Relaxed structures: C2/m TaSb2(001) on P63mc AlN(10-10)

5 cells of TaSb2(001) on 6 of AlN(10-10), with [100] along [0001]; the film is strained by +1.4% and −2.9% in the plane and +0.6% along its normal. The learned potential PET-MAD placed the film on the substrate, for up to three pairs of terminations. DFT then relaxed up to 6 Å on each side of the interface, with the rest of the substrate held and the rest of the film rigid, and the same atoms of each slab alone.

The interface (84 Al, 84 N, 40 Sb and 20 Ta atoms), relaxed in r2SCAN+rVV10:
228
Lattice="0 9.9436 0 -9.3047 -4.9718 0 0 0 44.8" pbc="T T F"
N -6.205 -1.884 6.625
N -6.205 3.088 6.625
N -3.103 3.088 6.625
N -0.002 3.088 6.625
N -3.103 8.06 6.625
N -0.002 8.06 6.625
Al -6.206 -0.134 6.822
Al -3.104 -0.134 6.822
Al -6.206 4.838 6.822
Al -3.104 4.838 6.822
Al -0.003 4.838 6.822
Al -0.003 9.81 6.822
Al -7.755 -2.468 7.392
Al -4.653 -2.468 7.392
Al -7.755 2.504 7.392
Al -4.653 2.504 7.392
Al -1.552 2.504 7.392
Al -1.552 7.476 7.392
N -7.756 0.605 7.455
N -4.655 0.605 7.455
N -1.553 0.605 7.455
N -7.756 5.576 7.455
N -4.655 5.576 7.455
N -1.553 5.576 7.455
N -7.755 -1.907 9.265
N -4.654 -1.907 9.265
Al -7.755 -0.022 9.301
Al -4.654 -0.023 9.301
Al -1.552 -0.022 9.301
N -7.755 3.065 9.265
N -4.654 3.065 9.265
N -1.552 3.065 9.265
Al -7.755 4.949 9.301
Al -4.654 4.949 9.301
Al -1.552 4.949 9.301
N -1.552 8.037 9.265
Al -6.204 -2.482 10.147
Al -6.204 2.49 10.147
Al -3.103 2.49 10.147
Al -0.001 2.49 10.147
Al -3.103 7.461 10.147
Al -0.001 7.461 10.147
N -6.205 0.586 10.151
N -3.103 0.586 10.151
N -0.002 0.586 10.151
N -6.205 5.558 10.151
N -3.103 5.558 10.151
N -0.002 5.558 10.151
N -6.203 -1.906 11.946
Al -6.203 -0.008 11.946
Al -3.102 -0.008 11.946
N -6.203 3.066 11.946
N -3.102 3.066 11.946
N 0 3.066 11.946
Al -6.203 4.963 11.946
Al -3.102 4.963 11.946
Al 0 4.963 11.946
N -3.102 8.038 11.946
N 0 8.038 11.946
Al 0 9.935 11.946
Al -7.754 -2.494 12.841
N -7.754 0.58 12.841
N -4.652 0.58 12.841
N -1.551 0.58 12.841
Al -7.754 2.478 12.841
Al -4.652 2.478 12.841
Al -1.551 2.478 12.841
N -7.754 5.552 12.841
N -4.652 5.552 12.841
N -1.551 5.552 12.841
Al -4.652 7.449 12.841
Al -1.551 7.449 12.841
N -7.754 -1.906 14.632
N -4.652 -1.906 14.632
Al -7.754 -0.008 14.632
Al -4.652 -0.008 14.632
Al -1.551 -0.008 14.632
N -7.754 3.066 14.632
N -4.652 3.066 14.632
N -1.551 3.066 14.632
Al -7.754 4.963 14.632
Al -4.652 4.963 14.632
Al -1.551 4.963 14.632
N -1.551 8.038 14.632
Al -6.203 -2.494 15.527
N -6.203 0.58 15.527
N -3.102 0.58 15.527
N 0 0.58 15.527
Al -6.203 2.477 15.527
Al -3.102 2.478 15.527
Al 0 2.478 15.527
N -6.203 5.552 15.527
N -3.102 5.552 15.527
N 0 5.552 15.527
Al -3.102 7.449 15.527
Al 0 7.449 15.527
N -6.203 -1.906 17.318
Al -6.203 -0.008 17.318
Al -3.102 -0.008 17.318
N -6.203 3.066 17.318
N -3.102 3.066 17.318
N 0 3.066 17.318
Al -6.203 4.963 17.318
Al -3.102 4.963 17.318
Al 0 4.963 17.318
N -3.102 8.038 17.318
N 0 8.038 17.318
Al 0 9.935 17.318
Al -7.754 -2.494 18.213
N -7.754 0.58 18.213
N -4.652 0.58 18.213
N -1.551 0.58 18.213
Al -7.754 2.478 18.213
Al -4.652 2.478 18.213
Al -1.551 2.478 18.213
N -7.754 5.552 18.213
N -4.652 5.552 18.213
N -1.551 5.552 18.213
Al -4.652 7.449 18.213
Al -1.551 7.449 18.213
N -7.754 -1.908 20.003
N -4.653 -1.905 20.004
Al -7.754 -0.01 19.997
Al -4.66 -0.006 20.01
Al -1.558 -0.005 20.017
N -7.754 3.072 19.993
N -4.652 3.068 19.999
N -1.55 3.067 20.004
Al -7.754 4.968 20.016
Al -4.645 4.967 20.017
Al -1.543 4.966 20.01
N -1.551 8.04 20
Al -6.204 -2.508 20.887
N -9.289 0.585 20.909
N -6.219 0.585 20.909
N -3.119 0.582 20.92
N -0.006 0.578 20.918
Al -9.3 2.488 20.881
Al -6.208 2.488 20.881
Al -3.105 2.477 20.887
Al 0 2.464 20.887
N -6.197 5.55 20.918
N -3.085 5.553 20.92
Al -3.099 7.449 20.888
N -6.202 -1.91 22.672
Al -9.264 -0.035 22.696
Al -6.246 -0.035 22.696
Al -3.16 -0.002 22.732
Al -0.02 0.017 22.74
N -9.287 3.104 22.661
N -6.221 3.104 22.66
N -3.122 3.084 22.672
N -0.003 3.061 22.671
Al -6.183 4.989 22.739
Al -3.043 4.97 22.732
N -3.082 8.056 22.674
Al -7.753 2.452 23.541
Al -4.689 2.458 23.519
Al -1.577 2.489 23.549
Al -1.514 7.428 23.521
Al -4.628 7.461 23.549
Al -7.755 -2.474 23.574
N -4.744 0.581 23.609
N -1.606 0.602 23.589
N -7.753 5.581 23.595
N -4.597 5.574 23.588
N -1.462 5.551 23.607
N -7.755 0.575 23.693
Ta -5.923 0.831 25.541
Ta -0.281 5.803 25.545
Ta -7.754 -4.135 25.71
Ta -2.093 0.826 25.672
Ta -4.117 5.802 25.672
Sb -5.93 -2.03 26.047
Sb -0.278 2.94 26.046
Sb -3.998 2.919 26.09
Sb -7.757 2.955 26.14
Sb -2.213 7.891 26.091
Sb -7.762 0.099 27.713
Sb -4.065 0.1 27.69
Sb -2.159 5.072 27.692
Sb -0.331 0.097 27.778
Sb -5.895 5.069 27.781
Ta -5.895 2.202 28.232
Ta -0.329 7.173 28.231
Ta -7.763 -2.755 28.278
Ta -2.158 2.218 28.264
Ta -4.064 7.189 28.264
Sb -5.902 -1.892 30.243
Sb -7.763 3.08 30.243
Sb -4.041 3.08 30.243
Sb -0.319 3.08 30.243
Sb -2.18 8.052 30.243
Sb -5.902 0.794 30.798
Sb -2.18 0.794 30.798
Sb -7.763 5.766 30.798
Sb -4.041 5.766 30.798
Sb -0.319 5.766 30.798
Ta -7.763 1.661 32.764
Ta -4.041 1.661 32.764
Ta -0.32 1.661 32.764
Ta -5.902 6.632 32.764
Ta -2.18 6.633 32.764
Sb -7.763 -1.189 33.339
Sb -4.041 -1.189 33.339
Sb -5.902 3.783 33.339
Sb -2.18 3.783 33.339
Sb -0.319 8.755 33.339
Sb -7.762 -4.011 34.967
Sb -5.901 0.961 34.967
Sb -2.179 0.961 34.967
Sb -4.04 5.933 34.967
Sb -0.318 5.933 34.967
Ta -5.901 -1.877 35.49
Ta -7.762 3.095 35.49
Ta -4.04 3.095 35.49
Ta -0.318 3.095 35.49
Ta -2.179 8.067 35.49
Sb -7.763 -0.906 37.485
Sb -4.041 -0.906 37.485
Sb -5.902 4.066 37.485
Sb -2.18 4.066 37.485
Sb -0.319 9.038 37.485
Sb -5.901 -2.998 38.206
Sb -7.762 1.974 38.206
Sb -4.04 1.974 38.206
Sb -0.318 1.974 38.206
Sb -2.179 6.946 38.206

The strained slab of C2/m TaSb2(001) alone (40 Sb and 20 Ta atoms), relaxed in r2SCAN+rVV10:
60
Lattice="0 9.9436 0 -9.3047 -4.9718 0 0 0 25.6" pbc="T T F"
Sb -5.901 -1.98 6.544
Sb -7.762 2.992 6.544
Sb -4.04 2.992 6.545
Sb -0.318 2.992 6.544
Sb -2.179 7.964 6.545
Ta -7.764 -4.051 6.656
Ta -5.904 0.92 6.656
Ta -2.182 0.921 6.656
Ta -4.043 5.892 6.656
Ta -0.321 5.892 6.656
Sb -7.766 0.07 8.562
Sb -4.044 0.07 8.562
Sb -0.322 0.07 8.562
Sb -5.905 5.042 8.562
Sb -2.183 5.042 8.562
Ta -7.765 -2.769 9.016
Ta -5.904 2.203 9.016
Ta -2.182 2.203 9.016
Ta -4.043 7.175 9.016
Ta -0.321 7.175 9.016
Sb -5.904 -1.88 11.039
Sb -7.765 3.092 11.039
Sb -4.043 3.092 11.039
Sb -0.321 3.092 11.039
Sb -2.182 8.064 11.039
Sb -5.905 0.806 11.594
Sb -2.183 0.806 11.594
Sb -7.766 5.778 11.594
Sb -4.044 5.778 11.594
Sb -0.322 5.778 11.594
Ta -7.766 1.673 13.559
Ta -4.044 1.673 13.559
Ta -0.322 1.673 13.559
Ta -5.905 6.644 13.559
Ta -2.183 6.644 13.559
Sb -7.766 -1.177 14.134
Sb -4.044 -1.177 14.134
Sb -5.905 3.795 14.134
Sb -2.183 3.795 14.134
Sb -0.322 8.766 14.134
Sb -7.764 -3.999 15.762
Sb -5.903 0.973 15.762
Sb -2.181 0.973 15.762
Sb -4.042 5.945 15.762
Sb -0.32 5.945 15.762
Ta -5.903 -1.865 16.285
Ta -7.764 3.107 16.285
Ta -4.042 3.107 16.285
Ta -0.32 3.107 16.285
Ta -2.181 8.079 16.285
Sb -7.766 -0.894 18.28
Sb -4.044 -0.894 18.28
Sb -5.905 4.078 18.28
Sb -2.183 4.078 18.28
Sb -0.322 9.05 18.28
Sb -5.903 -2.986 19.001
Sb -7.764 1.986 19.001
Sb -4.042 1.986 19.001
Sb -0.321 1.986 19.001
Sb -2.182 6.957 19.001

The interface (84 Al, 84 N, 40 Sb and 20 Ta atoms), relaxed in r2SCAN+rVV10:
228
Lattice="0 9.9436 0 -9.3047 -4.9718 0 0 0 46.08" pbc="T T F"
N -6.205 -1.884 6.723
N -6.205 3.088 6.723
N -3.103 3.088 6.723
N -0.002 3.088 6.723
N -3.103 8.06 6.723
N -0.002 8.06 6.723
Al -6.206 -0.134 6.919
Al -3.104 -0.134 6.919
Al -6.206 4.838 6.919
Al -3.104 4.838 6.919
Al -0.003 4.838 6.919
Al -0.003 9.81 6.919
Al -7.755 -2.468 7.489
Al -4.653 -2.468 7.489
Al -7.755 2.504 7.489
Al -4.653 2.504 7.489
Al -1.552 2.504 7.489
Al -1.552 7.476 7.489
N -7.756 0.605 7.552
N -4.655 0.605 7.552
N -1.553 0.605 7.552
N -7.756 5.576 7.552
N -4.655 5.576 7.552
N -1.553 5.576 7.552
N -7.755 -1.907 9.362
N -4.654 -1.907 9.362
Al -7.755 -0.022 9.398
Al -4.654 -0.023 9.398
Al -1.552 -0.022 9.398
N -7.755 3.065 9.362
N -4.654 3.065 9.362
N -1.552 3.065 9.362
Al -7.755 4.949 9.398
Al -4.654 4.949 9.398
Al -1.552 4.949 9.398
N -1.552 8.037 9.362
Al -6.204 -2.482 10.245
N -6.205 0.586 10.248
N -3.103 0.586 10.248
N -0.002 0.586 10.248
Al -6.204 2.49 10.245
Al -3.103 2.49 10.245
Al -0.001 2.49 10.245
N -6.205 5.558 10.248
N -3.103 5.558 10.248
N -0.002 5.558 10.248
Al -3.103 7.461 10.245
Al -0.001 7.461 10.245
N -6.203 -1.906 12.043
Al -6.203 -0.008 12.043
Al -3.102 -0.008 12.043
N -6.203 3.066 12.043
N -3.102 3.066 12.043
N 0 3.066 12.043
Al -6.203 4.963 12.043
Al -3.102 4.963 12.043
Al 0 4.963 12.043
N -3.102 8.038 12.043
N 0 8.038 12.043
Al 0 9.935 12.043
Al -7.754 -2.494 12.938
N -7.754 0.58 12.938
N -4.652 0.58 12.938
N -1.551 0.58 12.938
Al -7.754 2.478 12.938
Al -4.652 2.478 12.938
Al -1.551 2.478 12.938
N -7.754 5.552 12.938
N -4.652 5.552 12.938
N -1.551 5.552 12.938
Al -4.652 7.449 12.938
Al -1.551 7.449 12.938
N -7.754 -1.906 14.729
N -4.652 -1.906 14.729
Al -7.754 -0.008 14.729
Al -4.652 -0.008 14.729
Al -1.551 -0.008 14.729
N -7.754 3.066 14.729
N -4.652 3.066 14.729
N -1.551 3.066 14.729
Al -7.754 4.963 14.729
Al -4.652 4.963 14.729
Al -1.551 4.963 14.729
N -1.551 8.038 14.729
Al -6.203 -2.494 15.624
N -6.203 0.58 15.624
N -3.102 0.58 15.624
N 0 0.58 15.624
Al -6.203 2.477 15.624
Al -3.102 2.478 15.624
Al 0 2.478 15.624
N -6.203 5.552 15.624
N -3.102 5.552 15.624
N 0 5.552 15.624
Al -3.102 7.449 15.624
Al 0 7.449 15.624
N -6.203 -1.906 17.415
Al -6.203 -0.008 17.415
Al -3.102 -0.008 17.415
N -6.203 3.066 17.415
N -3.102 3.066 17.415
N 0 3.066 17.415
Al -6.203 4.963 17.415
Al -3.102 4.963 17.415
Al 0 4.963 17.415
N -3.102 8.038 17.415
N 0 8.038 17.415
Al 0 9.935 17.415
Al -7.754 -2.494 18.311
N -7.754 0.58 18.311
N -4.652 0.58 18.311
N -1.551 0.58 18.311
Al -7.754 2.478 18.311
Al -4.652 2.478 18.311
Al -1.551 2.478 18.311
N -7.754 5.552 18.311
N -4.652 5.552 18.311
N -1.551 5.552 18.311
Al -4.652 7.449 18.311
Al -1.551 7.449 18.311
N -7.754 -1.905 20.087
N -4.643 -1.907 20.097
Al -7.753 0.001 20.094
Al -4.647 -0.005 20.101
Al -1.556 -0.01 20.114
N -7.753 3.069 20.111
N -4.646 3.068 20.109
N -1.558 3.065 20.098
Al -7.753 4.961 20.114
Al -4.646 4.962 20.115
Al -1.556 4.966 20.101
N -1.556 8.039 20.11
Al -6.198 -2.5 20.954
N -6.196 0.584 20.965
N -3.103 0.575 21.022
N -0.001 0.579 21.022
Al -6.199 2.477 21.002
Al -3.099 2.473 21.007
Al -0.004 2.472 20.955
N -3.097 5.548 21.025
N -6.2 5.551 21.022
N -0.007 5.556 20.966
Al -3.103 7.445 21.008
Al -0.003 7.45 21.002
N -9.293 -1.904 22.737
N -6.212 -1.904 22.735
Al -9.263 0.031 22.772
Al -6.239 0.032 22.774
Al -3.151 -0.002 22.835
Al -0.026 0.003 22.836
N -6.184 3.096 22.805
N -3.075 3.063 22.812
Al -6.175 4.975 22.836
Al -3.051 4.971 22.837
N -3.125 8.031 22.814
N -0.018 8.066 22.806
Al -7.751 -2.512 23.511
N -7.752 0.634 23.577
Al -7.752 2.437 23.646
Al -4.688 -2.496 23.684
N -4.713 0.587 23.685
N -1.588 0.606 23.724
Al -4.644 2.442 23.693
Al -1.515 2.473 23.683
N -7.753 5.601 23.734
N -4.612 5.579 23.728
N -1.484 5.558 23.697
Al -1.557 7.42 23.701
Sb -1.85 -0.601 25.64
Sb -0.797 4.244 25.635
Sb -4.369 4.365 25.637
Sb -5.448 -0.765 25.661
Sb -7.753 4.367 25.656
Ta -7.758 0.153 27.441
Ta -3.876 0.169 27.677
Ta -2.344 5.141 27.682
Ta -0.246 0.173 27.753
Ta -5.957 5.145 27.757
Sb -7.761 -2.636 27.966
Sb -5.887 2.266 27.997
Sb -2.156 2.328 28.037
Sb -0.323 7.238 27.995
Sb -4.057 7.3 28.042
Sb -5.921 -0.504 29.662
Sb -0.293 4.468 29.66
Sb -2.153 -0.524 29.787
Sb -7.757 4.431 29.81
Sb -4.06 4.449 29.796
Ta -7.757 1.6 30.221
Ta -0.296 1.629 30.249
Ta -5.92 6.604 30.247
Ta -4.055 1.615 30.256
Ta -2.156 6.588 30.257
Sb -7.761 -2.48 32.235
Sb -5.9 2.492 32.235
Sb -2.178 2.492 32.235
Sb -4.039 7.464 32.235
Sb -0.317 7.464 32.235
Sb -7.761 0.206 32.79
Sb -4.039 0.206 32.79
Sb -0.317 0.206 32.79
Sb -5.9 5.178 32.79
Sb -2.178 5.178 32.79
Ta -7.762 -3.904 34.763
Ta -5.901 1.068 34.763
Ta -2.179 1.068 34.763
Ta -4.04 6.04 34.763
Ta -0.318 6.04 34.763
Sb -5.9 -1.754 35.242
Sb -7.761 3.218 35.242
Sb -4.04 3.218 35.242
Sb -0.318 3.218 35.242
Sb -2.179 8.19 35.242
Sb -7.762 0.32 37.02
Sb -4.04 0.32 37.02
Sb -0.318 0.32 37.02
Sb -5.901 5.292 37.02
Sb -2.179 5.292 37.02
Ta -7.762 -2.464 37.339
Ta -5.901 2.508 37.339
Ta -2.179 2.508 37.339
Ta -4.04 7.48 37.339
Ta -0.318 7.48 37.339
Sb -5.898 -2.675 39.371
Sb -7.759 2.297 39.371
Sb -4.037 2.297 39.371
Sb -0.315 2.297 39.371
Sb -2.176 7.268 39.371

The strained slab of C2/m TaSb2(001) alone (40 Sb and 20 Ta atoms), relaxed in r2SCAN+rVV10:
60
Lattice="0 9.9436 0 -9.3047 -4.9718 0 0 0 26.88" pbc="T T F"
Sb -2.164 0.545 6.632
Sb -4.161 5.463 6.607
Sb -0.174 5.462 6.612
Sb -5.834 -1.058 6.708
Sb -7.798 3.942 6.7
Ta -4.136 0.139 8.545
Ta -0.19 0.141 8.549
Ta -7.606 0.086 8.561
Ta -6.03 5.061 8.565
Ta -2.166 5.167 8.554
Sb -2.165 2.353 8.931
Sb -7.747 -2.688 9.047
Sb -5.885 2.282 9.043
Sb -4.057 7.289 8.967
Sb -0.271 7.29 8.972
Sb -2.169 -0.566 10.613
Sb -4.048 4.412 10.66
Sb -0.281 4.414 10.659
Sb -5.87 -0.553 10.758
Sb -7.767 4.419 10.761
Ta -2.163 6.502 11.14
Ta -7.737 1.56 11.172
Ta -4.017 1.558 11.169
Ta -0.315 1.564 11.17
Ta -5.899 6.529 11.169
Sb -7.75 -2.533 13.158
Sb -5.889 2.439 13.158
Sb -2.167 2.439 13.158
Sb -4.028 7.411 13.158
Sb -0.306 7.411 13.158
Sb -7.751 0.154 13.713
Sb -4.029 0.153 13.713
Sb -0.307 0.154 13.713
Sb -5.89 5.125 13.713
Sb -2.168 5.125 13.713
Ta -7.751 -3.957 15.686
Ta -5.89 1.015 15.686
Ta -2.168 1.015 15.686
Ta -4.029 5.987 15.686
Ta -0.307 5.987 15.686
Sb -5.89 -1.807 16.165
Sb -7.751 3.165 16.165
Sb -4.029 3.165 16.165
Sb -0.307 3.165 16.165
Sb -2.168 8.137 16.165
Sb -7.752 0.267 17.943
Sb -4.03 0.267 17.943
Sb -0.308 0.267 17.943
Sb -5.891 5.239 17.943
Sb -2.169 5.239 17.943
Ta -7.751 -2.517 18.262
Ta -5.89 2.455 18.262
Ta -2.168 2.455 18.262
Ta -4.029 7.427 18.262
Ta -0.307 7.427 18.262
Sb -5.888 -2.728 20.295
Sb -7.749 2.244 20.295
Sb -4.027 2.244 20.295
Sb -0.305 2.244 20.295
Sb -2.166 7.216 20.295
